Relaxed surfaces of SnAl2S4 (Fddd)

Miller indices refer to the conventional cell with roughly a = 20.3 Å, b = 20.3 Å, c = 11.9 Å. A slab's termination, or an adsorbate's site, needn't be the most stable one. Unless it was free, the lattice is the bulk crystal's, which may come from another functional.

A (100) slab (32 Al, 64 S and 16 Sn atoms), relaxed in r2SCAN+rVV10 with the first 68 atoms held:
112
Lattice="11.7614 0 0 5.5715 10.358 0 0 0 34.7276" pbc="T T F"
S 11.761 0.014 11.394
S 8.672 5.171 11.404
S 14.542 5.187 11.404
S 11.453 10.344 11.394
Sn 8.821 0 12.242
Sn 5.726 5.179 12.242
Sn 11.607 5.179 12.2
Sn 2.94 0 12.283
S 4.338 2.581 13.079
S 10.226 2.582 13.089
S 7.115 7.777 13.079
S 12.987 7.776 13.089
S 7.322 0.658 14.809
S 1.611 1.03 14.811
Al 11.18 1.444 14.803
Al 5.783 2.276 14.795
Al 2.884 2.903 14.79
Al 9.248 3.735 14.782
S 7.056 4.149 14.774
S 13.106 4.521 14.776
S 10.108 5.837 14.776
S 4.397 6.209 14.774
Al 13.965 6.623 14.782
Al 8.569 7.455 14.79
Al 5.669 8.082 14.795
Al 12.034 8.915 14.803
S 9.841 9.328 14.811
S 15.892 9.7 14.809
S 4.329 2.598 16.506
S 10.202 2.597 16.496
S 7.123 7.76 16.506
S 13.012 7.762 16.496
Sn 2.94 0 17.343
Sn 5.726 5.179 17.302
Sn 11.607 5.179 17.343
Sn 8.821 0 17.384
S 11.756 0.008 18.181
S 8.667 5.165 18.19
S 14.547 5.193 18.19
S 11.457 10.35 18.181
Al 6.291 1.425 19.891
Al 12.172 1.425 19.897
S 2.663 1.659 19.876
S 8.544 1.659 19.913
S 5.595 3.547 19.877
S 11.476 3.547 19.911
Al 3.338 3.786 19.884
Al 9.218 3.786 19.904
Al 8.115 6.572 19.884
Al 13.995 6.572 19.904
S 5.857 6.811 19.877
S 11.738 6.811 19.911
S 8.789 8.699 19.876
S 14.67 8.699 19.913
Al 5.161 8.933 19.891
Al 11.042 8.933 19.897
S 5.875 0.008 21.607
S 2.786 5.165 21.598
S 8.666 5.193 21.598
S 5.577 10.35 21.607
Sn 2.94 0 22.404
Sn 8.821 0 22.445
Sn 5.726 5.179 22.445
Sn 11.607 5.179 22.486
S 4.321 2.597 23.292
S 10.209 2.598 23.282
S 7.131 7.762 23.292
S 13.004 7.76 23.282
Sn 2.94 0 7.67
Sn 11.607 5.179 7.655
S 5.794 0.04 7.971
S 8.764 5.122 7.955
S 14.45 5.236 7.955
S 5.659 10.318 7.971
Al 11.11 1.302 9.625
Al 12.104 9.056 9.625
Al 5.44 1.429 9.719
S 8.905 1.629 9.675
S 3.132 1.674 9.699
S 11.898 3.459 9.655
Al 8.21 3.738 9.679
Al 2.4 3.822 9.653
Al 9.052 6.536 9.653
Al 15.003 6.62 9.679
S 11.315 6.899 9.655
S 8.32 8.684 9.699
S 14.308 8.729 9.675
Al 6.012 8.929 9.719
S 5.979 3.556 9.776
S 5.473 6.802 9.776
S 12.909 4.191 24.947
S 10.304 6.167 24.947
S 1.463 0.7 24.982
S 7.439 1.072 25.012
Al 5.165 1.4 25.05
Al 11.694 2.31 25.006
Al 8.829 2.892 25.033
Al 3.274 3.652 24.984
S 7.292 4.559 25.006
S 4.16 5.799 25.006
Al 8.178 6.706 24.984
Al 14.385 7.466 25.033
Al 11.52 8.048 25.006
Al 6.288 8.958 25.05
S 15.775 9.286 25.012
S 9.989 9.658 24.982
S 10.213 2.471 26.729
S 4.347 2.677 26.719
S 7.105 7.681 26.719
S 13 7.887 26.729
Sn 8.821 0 27.015
Sn 5.726 5.179 27.032

A (111) slab (32 Al, 64 S and 16 Sn atoms), relaxed in r2SCAN+rVV10 with the first 56 atoms held:
112
Lattice="11.7614 0 0 3.095 11.4424 0 0 0 31.5799" pbc="T T F"
S 9.082 3.829 11.743
S 4.928 9.686 12.011
S 10.809 9.656 12.026
S 3.032 3.999 12.074
Al 7.186 9.788 12.226
Al 13.066 9.77 12.235
Sn 7.583 1.242 12.319
Sn 1.702 1.278 12.3
Al 5.224 4.179 12.447
S 4.643 0.493 12.715
S 10.523 0.48 12.69
S 6.202 6.21 12.709
S 12.075 6.22 12.705
Al 10.621 4.549 13.193
Al 1.759 4.828 13.754
S 6.177 3.166 14.238
S 12.066 3.157 14.241
S 7.737 8.884 14.232
S 13.618 8.897 14.257
Al 7.156 5.198 14.5
Sn 4.797 8.135 14.628
Sn 10.678 8.098 14.646
Al 8.289 11.031 14.72
Al 14.17 11.049 14.711
S 9.348 5.378 14.872
S 10.547 11.133 14.936
S 4.666 11.163 14.921
S 3.298 5.548 15.204
S 6.296 6.143 16.376
S 4.52 0.544 16.621
S 10.4 0.577 16.604
S 12.007 6.31 16.709
Al 2.267 0.668 16.819
Al 8.148 0.664 16.822
Sn 10.678 3.586 16.937
Sn 4.797 3.549 16.956
Al 2.438 6.505 17.074
S 1.862 2.843 17.323
S 7.732 2.835 17.309
S 3.392 8.548 17.314
S 9.28 8.556 17.308
Al 7.835 6.888 17.813
Al 10.735 7.177 18.37
S 3.417 5.516 18.869
S 9.289 5.508 18.874
S 4.946 11.222 18.86
S 10.838 11.229 18.874
Al 4.37 7.56 19.109
Sn 7.892 10.479 19.246
Sn 13.773 10.516 19.227
Al 1.446 1.954 19.364
Al 7.327 1.959 19.361
S 6.563 7.755 19.474
S 5.074 2.045 19.579
S 10.955 2.078 19.562
S 12.273 7.922 19.807
S 11.895 1.286 7.024
S 13.215 6.846 7.065
S 7.289 6.892 7.087
S 5.893 1.587 7.357
S 2.953 3.766 7.83
Sn 13.552 10.841 7.82
Al 5.431 7.417 7.946
Al 11.462 7.66 7.923
S 4.703 9.497 8.042
S 10.551 9.649 8.002
Sn 7.33 10.384 7.958
S 8.999 3.852 8.123
Al 1.489 2.13 8.49
Al 7.464 2.311 8.691
Al 4.462 2.454 8.842
Sn 1.916 5.676 9.421
S 3.079 0.793 9.538
Sn 7.921 5.86 9.49
S 8.928 0.88 9.676
S 10.527 6.66 9.681
S 4.557 6.535 9.755
Al 10.016 2.886 9.929
Al 10.089 8.858 10.072
Al 4.134 8.74 10.154
S 7.837 9.017 10.21
S 13.695 9.068 10.194
S 12.183 2.986 10.273
S 5.984 3.178 10.365
S 3.62 8.656 21.111
S 8.125 2.953 21.216
S 9.215 8.767 21.274
S 2.224 2.794 21.383
Al 10.361 3.05 21.408
Al 4.521 2.872 21.58
Sn 7.721 6.424 21.579
Al 11.389 8.774 21.655
S 10.845 5.191 21.875
S 12.352 10.819 21.903
S 6.674 10.985 21.972
S 5.259 4.929 22.145
Sn 1.614 5.654 22.521
Al 5.17 9.452 22.6
Al 13.912 9.452 22.84
Al 6.906 3.688 23.082
Al 8.039 9.561 23.062
S 5.572 1.904 23.427
S 10.736 1.994 23.362
S 6.548 7.892 23.484
S 12.394 7.914 23.507
Sn 1.488 2.016 23.921
Al 10.517 4.219 23.947
S 3.727 10.247 24.118
Sn 7.648 0.382 24.185
S 8.37 4.589 24.509
S 12.577 4.505 24.817
S 9.377 9.897 24.757

A (211) slab (48 Al, 96 S and 24 Sn atoms), relaxed in r2SCAN+rVV10 with the first 56 atoms held:
168
Lattice="11.7614 0 0 0.6184 29.0789 0 0 0 24.2843" pbc="T T F"
S 6.296 9.681 10.798
S 6.606 24.244 10.774
S 3.392 12.259 10.924
S 9.28 12.265 10.916
S 3.726 26.809 10.933
S 9.599 26.817 10.927
S 0.555 24.51 11.035
S 0.246 9.945 11.061
Al 5.194 2.94 11.31
Al 11.075 2.954 11.296
Al 2.438 10.245 11.345
Al 4.541 17.507 11.327
Al 10.422 17.511 11.323
Al 2.748 24.799 11.331
S 4.642 0.749 11.529
S 10.523 0.769 11.549
S 1.571 3.129 11.458
S 7.452 3.105 11.482
S 4.946 15.286 11.54
S 2.289 17.688 11.476
S 8.169 17.662 11.502
S 10.838 15.297 11.551
Al 7.835 10.844 11.924
Al 8.144 25.387 11.92
Sn 1.702 0.164 12.142
Sn 10.678 7.434 12.142
Sn 2.011 14.733 12.113
Sn 7.892 14.704 12.142
Sn 5.106 21.973 12.142
Sn 10.987 22.002 12.113
Sn 7.583 0.135 12.171
Sn 4.797 7.405 12.171
Al 10.735 11.294 12.36
Al 11.044 25.83 12.364
S 7.732 6.841 12.733
S 1.862 6.852 12.744
S 8.046 21.369 12.736
S 4.52 4.449 12.809
S 10.4 4.475 12.782
S 5.237 19.009 12.826
S 11.118 19.032 12.802
S 2.166 21.389 12.756
Al 4.37 11.892 12.939
Al 2.267 4.63 12.957
Al 8.148 4.627 12.961
Al 1.614 19.198 12.974
Al 7.495 19.184 12.989
Al 4.679 26.418 12.954
S 6.563 12.193 13.223
S 6.872 26.706 13.25
S 3.417 9.878 13.361
S 9.289 9.872 13.369
S 3.701 24.408 13.351
S 9.59 24.4 13.357
S 0.512 12.457 13.486
S 0.821 26.973 13.51
S 9.05 5.96 7.115
S 9.382 20.354 7.139
S 11.922 8.502 7.181
S 12.212 22.97 7.214
S 3.067 6.179 7.406
S 6.135 8.596 7.374
S 3.39 20.638 7.432
S 6.456 23.096 7.399
S 7.851 11.536 7.599
S 1.978 11.511 7.721
S 7.989 26.239 7.727
S 11.19 28.601 7.733
S 5.336 28.695 7.679
S 10.593 13.895 7.826
S 4.682 14.007 7.793
S 2.096 26.139 7.865
Al 7.427 28.263 8.124
Al 1.505 28.166 8.187
Al 10.468 7.129 8.294
Al 10.796 21.543 8.309
Sn 7.991 4.161 8.444
Al 4.654 7.301 8.432
Sn 11.377 10.892 8.358
Sn 5.519 11.054 8.351
Sn 8.372 18.478 8.388
Al 4.972 21.784 8.45
Sn 11.459 25.31 8.404
Sn 5.625 25.5 8.352
Al 1.629 7.492 8.526
Al 1.949 21.969 8.537
Al 2.753 13.327 8.6
Al 8.633 13.271 8.618
Sn 1.818 3.853 8.756
Sn 2.161 18.294 8.767
S 10.477 3.122 9.102
S 10.877 17.603 9.08
S 4.923 17.668 9.111
S 1.808 0.804 9.203
S 7.677 0.851 9.214
S 4.488 3.196 9.163
Al 4.083 0.95 9.328
Al 9.931 0.902 9.344
Al 7.232 8.157 9.319
S 7.672 15.143 9.321
S 1.764 15.198 9.304
Al 11.254 15.348 9.33
Al 5.417 15.432 9.317
Al 7.522 22.672 9.368
S 0.262 6.127 9.681
S 9.358 8.461 9.725
S 0.61 20.595 9.706
S 9.677 22.899 9.718
S 3.477 23.149 9.741
S 6.094 6.237 9.797
S 3.163 8.63 9.773
S 6.402 20.748 9.835
S 0.406 1.39 14.449
S 3.645 13.508 14.511
S 0.715 15.901 14.487
S 3.95 28.068 14.544
S 6.199 1.542 14.579
S 9.212 13.676 14.56
S 6.546 16.011 14.604
S 9.512 28.318 14.566
Al 8.639 21.236 14.94
Al 11.667 28.545 14.916
Al 1.392 6.705 14.968
Al 7.316 6.789 14.954
S 5.044 6.94 14.98
S 10.898 6.995 14.963
Al 11.338 13.981 14.966
Al 2.725 21.188 14.956
S 2.321 18.942 15.121
S 5 21.334 15.081
S 10.893 21.286 15.071
S 1.885 4.47 15.173
S 7.693 4.535 15.204
S 8.093 19.016 15.182
Sn 4.647 3.844 15.518
Sn 4.99 18.285 15.528
Al 4.859 0.168 15.747
Al 4.055 8.81 15.685
Al 9.937 8.867 15.666
Al 1.837 0.353 15.834
Al 5.18 14.646 15.758
Sn 10.578 17.977 15.84
Sn 10.198 3.659 15.896
Sn 1.289 11.084 15.934
Sn 7.193 11.246 15.926
Al 2.154 14.836 15.852
Sn 1.802 25.716 15.932
Sn 7.729 25.906 15.881
Al 7.774 0.595 15.975
Al 8.102 15.009 15.99
Al 5.921 23.05 16.098
Al 11.761 22.953 16.16
S 5.331 25.077 16.419
S 2.127 8.131 16.491
S 7.977 8.243 16.459
S 4.831 10.626 16.563
S 2.091 22.521 16.605
S 7.998 22.616 16.551
S 11.199 24.977 16.558
S 10.719 10.602 16.685
S 3.418 1.499 16.852
S 0.673 13.542 16.91
S 3.741 15.958 16.879
S 0.971 28.12 16.885
S 9.188 1.784 17.145
S 6.648 13.636 17.103
S 6.976 28.247 17.07
S 9.52 16.177 17.169

A (331) slab (48 Al, 96 S and 24 Sn atoms), relaxed in r2SCAN+rVV10 with the first 66 atoms held:
168
Lattice="14.3539 0 0 7.1012 19.4708 0 0 0 27.6464" pbc="T T F"
Al 4.39 0.823 11.623
S 2.408 1.917 11.588
S 9.587 1.91 11.597
S 8.395 5.155 11.604
S 15.572 5.173 11.611
Al 6.417 6.265 11.578
S 5.971 11.649 11.588
S 13.148 11.672 11.597
S 11.943 14.893 11.592
S 19.123 14.891 11.604
Al 7.354 9.903 12.013
Sn 0.067 0.069 12.182
Sn 3.588 9.815 12.155
Al 10.641 0.041 12.332
Al 14.177 9.782 12.319
S 12.134 4.738 12.527
S 4.957 4.845 12.569
S 15.711 14.464 12.551
S 6.082 8.158 12.715
S 8.272 14.276 12.707
S 12.997 7.971 12.871
S 9.396 17.589 12.853
S 16.573 17.696 12.895
Al 10.966 2.922 13.09
Al 14.531 12.653 13.103
Sn 7.186 2.895 13.24
Sn 10.765 12.619 13.267
Al 7 12.532 13.409
S 4.845 1.046 13.834
S 12.019 1.053 13.825
Al 2.862 2.14 13.799
S 9.585 7.543 13.818
S 16.764 7.542 13.83
S 8.383 10.785 13.834
S 15.56 10.762 13.825
Al 7.937 16.169 13.844
S 13.136 17.261 13.811
S 20.313 17.279 13.818
Al 3.789 5.781 14.224
Sn 14.363 5.699 14.352
Sn 17.942 15.424 14.379
Al 11.567 8.315 14.594
Al 15.114 18.052 14.59
S 1.433 0.709 14.817
S 9.684 3.715 14.788
S 13.259 13.442 14.81
S 2.507 4.04 14.917
S 4.746 10.14 14.953
S 8.348 0.738 15.06
S 11.923 10.465 15.082
S 5.82 13.472 15.052
Al 10.039 5.866 15.276
Al 13.594 15.6 15.279
Sn 7.244 8.482 15.518
Sn 10.765 18.228 15.491
Al 3.464 8.399 15.646
S 6.047 3.418 16.045
S 13.224 3.395 16.035
S 4.842 6.639 16.039
S 9.587 13.127 16.045
S 16.762 13.134 16.035
Al 6.417 17.483 16.026
S 12.022 6.637 16.051
Al 4.39 12.041 16.071
S 8.395 16.373 16.052
S 15.572 16.39 16.059
S 9.338 10.318 7.183
S 16.562 10.334 7.217
S 13.025 0.6 7.305
S 5.83 0.76 7.289
S 5.135 12.772 7.909
S 13.173 16.496 7.878
Al 14.018 18.462 7.911
S 1.555 3.085 8.01
Sn 10.901 17.822 7.994
S 12.018 12.971 8.143
S 9.639 6.477 8.191
S 8.463 3.237 8.251
S 16.475 6.558 8.261
Sn 6.642 8.35 8.251
S 20.013 16.289 8.257
Al 9.855 8.666 8.533
Al 16.884 8.671 8.607
Al 18.046 11.327 8.6
Al 14.586 1.516 8.697
Al 10.605 11.288 8.724
Al 20.545 18.369 8.659
Sn 10.778 1.527 9.014
Al 7.102 1.602 8.958
Sn 14.002 11.217 8.993
Al 8.151 5.177 9.332
S 6.025 6.051 9.317
S 16.555 15.652 9.35
S 9.598 15.808 9.298
S 15.552 19.184 9.31
S 13.001 5.939 9.359
S 11.818 9.418 9.414
S 4.508 9.308 9.536
S 8.121 19.002 9.561
Sn 6.627 13.677 9.722
Sn 3.072 3.981 9.798
Al 10.878 13.998 9.813
Al 15.037 6.669 9.953
Al 18.592 16.399 9.957
S 8.285 8.788 10.284
S 13.225 2.222 10.424
S 16.748 11.954 10.373
S 15.364 8.856 10.53
S 9.606 12.264 10.487
S 11.795 18.38 10.488
S 18.918 18.598 10.54
S 5.935 2.234 10.75
Al 13.587 4.362 10.837
Al 17.139 14.074 10.85
Sn 14.563 16.606 11.021
Sn 10.995 6.86 11.075
Al 10.534 16.616 11.202
Al 14.618 1.683 16.442
Sn 14.192 11.413 16.536
Sn 10.637 1.685 16.564
Al 7.088 1.516 16.782
Al 10.638 11.24 16.789
S 19.202 16.077 16.859
S 15.573 6.033 17.109
S 8.59 6.105 17.111
S 12.115 15.833 17.074
S 13.107 19.105 17.244
S 20.478 19.397 17.187
S 9.564 9.366 17.254
S 16.908 9.554 17.375
Al 7.405 4.26 17.685
Al 10.965 13.976 17.682
Al 14.271 4.341 17.807
Sn 4.023 3.92 18.036
Sn 7.597 13.723 17.993
S 6.269 8.927 18.13
S 9.76 18.694 18.113
S 13.444 8.91 18.151
S 8.543 2.417 18.255
S 1.209 2.514 18.334
S 12.095 12.139 18.251
S 4.788 12.26 18.321
Al 17.003 13.158 18.309
S 16.799 18.62 18.319
Sn 11.247 7.379 18.614
Sn 14.505 17.063 18.61
Al 18.106 16.687 18.681
Al 14.619 7.006 18.885
Al 10.742 16.856 18.923
Al 4.583 0.079 19.006
Al 7.302 7.07 18.992
Al 15.357 9.665 19.124
Al 8.228 9.824 19.056
S 6.275 5.166 19.406
Sn 4.162 9.969 19.429
S 9.802 14.901 19.369
S 16.719 15.093 19.392
S 13.161 5.381 19.467
S 15.593 11.837 19.521
S 4.838 2.136 19.633
S 8.313 11.902 19.631
Sn 14.292 0.455 19.685
Al 18.306 19.319 19.764
S 12.056 1.804 19.871
S 8.632 8.081 20.421
S 19.384 17.531 20.354
S 12.161 17.779 20.354
S 15.852 7.991 20.453

A (110) slab (32 Al, 64 S and 16 Sn atoms), relaxed in r2SCAN+rVV10 with the first 40 atoms held:
112
Lattice="12.0667 0 0 0 14.3539 0 0 0 27.7619" pbc="T T F"
Al 10.063 2.635 11.305
Al 2.004 9.812 11.305
Al 4.496 3.237 11.895
Al 7.571 10.414 11.895
Sn 4.525 7.017 12.045
Sn 7.542 14.194 12.045
Sn 10.558 6.958 12.103
Sn 1.508 14.135 12.103
Al 1.538 3.561 12.252
Al 10.529 10.738 12.252
Al 8.037 4.163 12.842
Al 4.029 11.34 12.842
S 5.859 4.518 13.181
S 6.208 11.695 13.181
S 3.029 2.183 13.267
S 9.041 2.181 13.279
S 3.026 9.358 13.279
S 9.038 9.36 13.267
S 0.058 4.73 13.445
S 12.009 11.907 13.445
S 8.992 5.592 14.317
S 3.074 12.769 14.317
S 0.009 0.99 14.457
S 6.021 0.979 14.459
S 3.191 5.854 14.531
S 6.046 8.156 14.459
S 12.057 8.167 14.457
S 8.875 13.031 14.531
Al 1.013 6.189 14.89
Al 11.054 13.366 14.89
Al 7.512 6.773 15.498
Al 4.554 13.95 15.498
Sn 4.525 3.361 15.662
Sn 10.558 3.361 15.662
Sn 1.508 10.538 15.662
Sn 7.542 10.538 15.662
Al 4.554 7.126 15.826
Al 7.512 14.303 15.826
Al 1.013 0.533 16.434
Al 11.054 7.71 16.434
S 9.274 5.28 7.066
S 2.792 12.457 7.066
S 6.205 1.293 7.249
S 2.798 5.999 7.225
S 5.862 8.47 7.249
S 9.269 13.176 7.225
S 0.235 1.014 7.26
S 11.832 8.191 7.26
Al 4.413 7.093 8.197
Al 7.654 14.27 8.197
Al 10.44 6.676 8.268
Al 1.626 13.853 8.268
Sn 7.673 4.048 8.515
Al 1.327 7.098 8.485
Sn 4.394 11.224 8.515
Al 10.739 14.274 8.485
Sn 1.414 3.07 8.657
Sn 10.653 10.247 8.657
Al 5.162 0.851 9.159
Al 6.905 8.028 9.159
S 2.932 0.931 9.527
S 9.134 8.108 9.527
S 5.879 6.036 9.636
S 6.187 13.213 9.636
S 9.234 1.163 9.7
S 11.993 5.81 9.709
S 2.833 8.34 9.7
S 0.074 12.987 9.709
S 6.044 2.093 10.818
S 6.023 9.27 10.818
S 2.99 4.582 10.866
S 9.076 4.639 10.884
S 2.991 11.816 10.884
S 9.076 11.759 10.866
S 0.177 2.251 10.972
S 11.89 9.428 10.972
S 3.178 0.903 16.743
S 8.889 8.08 16.743
S 0.028 5.736 16.873
S 6.038 5.719 16.851
S 6.029 12.896 16.851
S 12.038 12.913 16.873
S 9.037 1.049 17.001
S 3.03 8.226 17.001
S 3.052 4.41 18.027
S 9.198 4.378 18.01
S 2.868 11.555 18.01
S 9.015 11.587 18.027
S 0.168 1.998 18.06
S 11.899 9.175 18.06
S 5.943 2.217 18.281
S 6.124 9.394 18.281
Al 8.12 2.455 18.583
Al 3.946 9.632 18.583
Sn 1.693 6.555 18.955
Sn 10.374 13.732 18.955
Sn 7.171 6.573 19.265
Sn 4.896 13.75 19.265
Al 1.736 3.078 19.367
Al 10.671 3.34 19.417
Al 10.331 10.255 19.367
Al 1.396 10.517 19.417
Al 4.628 3.588 19.577
Al 7.438 10.765 19.577
S 9.251 1.982 20.444
S 0.244 4.413 20.426
S 2.816 9.159 20.444
S 11.822 11.59 20.426
S 5.561 5.275 20.636
S 6.506 12.452 20.636
S 3.261 2.181 20.652
S 8.806 9.358 20.652

A (311) slab (32 Al, 64 S and 16 Sn atoms), relaxed in r2SCAN+rVV10 with the first 39 atoms held:
112
Lattice="11.7614 0 0 -2.4765 18.5878 0 0 0 26.3432" pbc="T T F"
S 8.773 3.977 11.034
S 2.722 4.287 11.24
S 1.833 13.54 11.171
S 7.714 13.521 11.199
Sn 4.488 9.188 11.336
Al -1.79 13.724 11.324
Al 4.091 13.736 11.307
Sn 10.369 9.165 11.37
Al 4.915 4.637 11.46
Al 10.312 5.337 11.911
Al 1.45 5.864 12.251
Al 6.846 6.564 12.701
Sn 1.393 2.036 12.791
Sn 7.274 2.013 12.826
Al -0.687 16.065 12.837
S 9.039 6.914 12.921
Al 5.194 16.054 12.854
S 7.452 16.25 12.99
S 1.571 16.268 12.962
S 2.989 7.225 13.127
S 4.339 1.583 13.496
S 10.209 1.57 13.487
S 0.004 4.667 13.517
S 5.893 4.672 13.508
S 3.107 10.871 13.503
S 8.98 10.877 13.496
S 4.642 13.948 13.497
S -1.238 13.971 13.512
S 5.987 8.324 13.849
S -1.361 17.847 13.998
S 4.52 17.827 14.028
S -0.063 8.636 14.052
Al 2.267 18.034 14.139
Al 8.148 18.031 14.143
Sn 1.702 13.494 14.213
Sn 7.583 13.472 14.247
Al 2.129 8.977 14.286
Al 7.526 9.669 14.749
Al -1.336 10.19 15.098
S 1.404 7.586 7.32
S 7.173 7.567 7.293
S 10.35 5.215 7.538
S 4.478 5.129 7.638
Sn -1.28 11.503 7.575
S 2.64 2.096 7.727
S 1.584 11.419 7.821
S 8.635 2.239 7.889
S 7.654 11.477 7.877
Al -0.512 7.053 8.217
Al 5.22 7.085 8.22
S 9.055 18.179 8.169
Sn 2.133 4.672 8.385
Sn 8.009 4.865 8.366
S 10.12 9.02 8.438
S 3.079 18.465 8.388
S 4.35 9.089 8.542
Al 2.112 9.318 8.505
Al 7.815 9.31 8.487
Al 1.185 0.978 9.095
Al 7.139 1.185 9.169
Al 4.112 1.366 9.246
Sn 7.979 16.681 9.82
Al 9.709 2.195 9.888
Al 1.269 11.715 10.013
Al 6.993 11.734 10.037
S 0.075 2.569 10.232
S -1.026 11.936 10.187
S 4.755 11.934 10.2
Sn 1.859 16.409 10.181
S 5.643 2.724 10.254
S 2.735 0.27 10.647
S -1.238 15.806 10.627
S 8.569 0.405 10.732
S 5.849 6.482 10.652
S -0.052 6.572 10.653
S 1.556 9.596 10.717
S 7.403 9.571 10.694
S 4.532 15.883 10.682
Al 3.915 10.892 15.613
Al 3.847 1.877 15.696
Al 9.804 1.935 15.678
S 1.593 2.114 15.678
S 7.526 2.085 15.703
Sn 9.688 6.426 15.755
Sn 3.844 6.461 15.812
S 6.169 11.238 15.804
Al 6.513 4.061 15.942
S 0.216 11.533 15.916
Al 0.707 4.121 15.969
S 0.325 15.066 16.323
S 6.253 15.292 16.306
S 1.885 18.313 16.347
S 2.974 9.028 16.401
S 8.945 9.088 16.425
S 7.717 18.373 16.361
S 7.338 5.971 16.525
S 1.493 6.021 16.608
S 10.457 3.717 16.805
S 3.282 12.803 16.793
Sn 4.618 17.827 16.789
S 4.574 3.605 16.867
S 8.912 12.982 16.932
Al -0.594 13.151 17.232
Sn -1.487 17.48 17.211
Al 4.825 14.199 17.655
Al 1.757 14.358 17.948
Al 7.728 14.684 17.941
Sn 7.417 11.194 18.16
S 3.42 15.715 18.519
S 9.096 16.075 18.879
S 0.385 13.218 19.208
S 6.285 13.411 19.188

A (311) slab (48 Al, 96 S and 24 Sn atoms), relaxed in r2SCAN+rVV10 with the first 38 atoms held:
168
Lattice="11.7614 0 0 -2.4765 18.5878 0 0 0 32.0289" pbc="T T F"
S -1.361 17.847 13.998
S 4.52 17.827 14.028
S -0.063 8.636 14.052
Al 2.267 18.034 14.139
Al 8.148 18.031 14.143
Sn 1.702 13.494 14.213
Sn 7.583 13.472 14.247
Al 2.129 8.977 14.286
Al 7.526 9.669 14.749
Al -1.336 10.19 15.098
Sn 4.488 6.365 15.634
Sn 10.369 6.388 15.6
Al 4.061 10.882 15.561
Al 3.923 1.826 15.708
Al 9.803 1.829 15.704
S 1.67 2.033 15.819
S 7.551 2.012 15.85
S 6.253 11.223 15.795
S 0.203 11.535 15.998
S 7.428 5.888 16.335
S 3.083 8.989 16.344
S 0.297 15.188 16.339
S 6.185 15.192 16.33
S 1.548 5.912 16.35
S 8.971 8.982 16.351
S 1.851 18.277 16.351
S 7.743 18.29 16.36
S 3.201 12.635 16.72
S 4.619 3.592 16.885
S 10.5 3.61 16.857
S 8.912 12.945 16.926
Al 0.996 3.806 16.993
Al 6.876 3.795 17.01
Sn -1.084 17.846 17.021
Al -0.657 13.295 17.146
Sn 4.797 17.823 17.056
Al 4.74 13.995 17.596
Al 7.64 14.522 17.936
S 1.437 7.613 7.304
S 7.194 7.576 7.266
S 10.383 5.265 7.492
Sn -1.241 11.511 7.525
S 2.696 2.075 7.641
S 4.51 5.188 7.575
S 8.682 2.203 7.833
S 1.595 11.466 7.79
S 7.667 11.466 7.807
S 9.113 18.168 8.057
Sn 2.185 4.696 8.306
Sn 8.041 4.885 8.272
Al -0.456 7.068 8.271
Al 5.279 7.1 8.302
S 10.18 9.062 8.413
Al 7.904 9.302 8.423
S 3.131 18.399 8.385
S 4.394 9.146 8.481
Al 2.151 9.355 8.451
Al 1.202 1.004 8.989
Al 7.187 1.165 9.125
Al 4.151 1.335 9.163
Sn 7.989 16.717 9.698
Al 9.747 2.252 9.826
Al 1.244 11.748 9.978
Al 7.049 11.717 9.952
S -1.034 11.996 10.147
S 4.793 11.994 10.069
S 0.122 2.572 10.167
S 5.688 2.646 10.184
Sn 1.954 16.299 10.181
S 2.724 0.295 10.594
S 5.86 6.484 10.561
S -0.042 6.639 10.602
S 7.453 9.575 10.649
S -1.3 15.828 10.595
S 4.573 15.821 10.633
S 8.652 0.416 10.694
S 1.65 9.656 10.682
S 8.789 4.011 10.946
S 2.814 4.288 11.132
Sn 4.344 9.533 11.174
S 1.894 13.516 11.192
S 7.682 13.454 11.198
Al 5.041 4.547 11.343
Al 4.157 13.689 11.345
Al 9.885 13.752 11.294
Sn 10.087 9.24 11.509
Al 10.279 5.391 11.846
Al 1.507 5.881 12.164
Sn 1.672 1.959 12.55
Al 6.77 6.678 12.663
Al -0.76 16.081 12.796
Al 5.234 16.082 12.801
Sn 7.55 1.824 12.877
S 8.986 6.976 12.853
S 1.532 16.314 12.887
S 7.475 16.302 12.913
S 2.993 7.224 13.129
S 5.917 4.725 13.405
S 0.005 4.756 13.402
S 4.356 1.582 13.496
S 10.193 1.581 13.493
S 8.976 10.898 13.503
S -1.211 13.967 13.455
S 4.688 13.995 13.52
S 3.021 10.94 13.556
S 5.957 8.347 13.913
Sn 1.871 10.593 18.441
Al 1.247 15.332 18.421
Al 2.044 6.136 18.538
Al 7.957 6.165 18.513
Sn 7.752 10.53 18.54
S 10.199 6.395 18.642
S 3.457 15.554 18.646
S 4.297 6.392 18.69
S 9.139 15.878 18.889
S 5.818 0.972 19.118
S 4.583 10.256 19.122
S 0.026 0.959 19.22
S 1.559 4.041 19.195
S 7.355 4.089 19.21
S -1.303 10.299 19.165
S 6.239 13.276 19.181
S 0.411 13.357 19.189
S 0.372 17.089 19.496
S 6.089 17.378 19.564
Sn 4.216 3.737 19.807
S 1.321 7.886 19.758
S 7.261 7.874 19.78
Al -0.958 8.17 19.83
Al 5.022 8.169 19.858
Sn 9.916 3.51 20.034
Al 8.246 17.704 19.974
Al 1.906 18.405 20.408
Al 7.309 0.284 20.667
Al 0.779 0.975 21.338
Al 4.137 10.658 21.328
S 7.734 10.821 21.343
Al 9.98 10.629 21.383
S 1.879 10.782 21.366
S 3.025 1.352 21.499
Al 0.886 12.801 21.507
Al 6.808 12.851 21.514
Sn 4.065 15.124 21.456
Sn -1.806 15.167 21.545
S 8.816 1.585 21.655
S 3.141 5.383 21.973
S 4.548 8.514 22.049
S 10.452 8.467 22.048
S 3.361 17.804 22.044
S 8.938 5.083 22.052
S 9.037 17.734 22.108
S 1.733 14.675 22.215
S 7.618 14.693 22.303
S 4.837 12.412 22.446
S 0.172 2.873 22.53
Sn 1.335 7.997 22.496
S -1.02 12.34 22.527
S 5.78 3.047 22.629
Al 7.997 3.212 23.018
Sn 7.012 7.738 22.962
Al 1.706 4.302 23.333
Al 10.416 4.37 23.641
Al 4.609 4.756 23.604
Sn 4.28 1.286 23.846
S 0.272 5.813 24.17
S 5.962 6.172 24.547
S 9.047 3.261 24.947
S 3.16 3.522 24.875
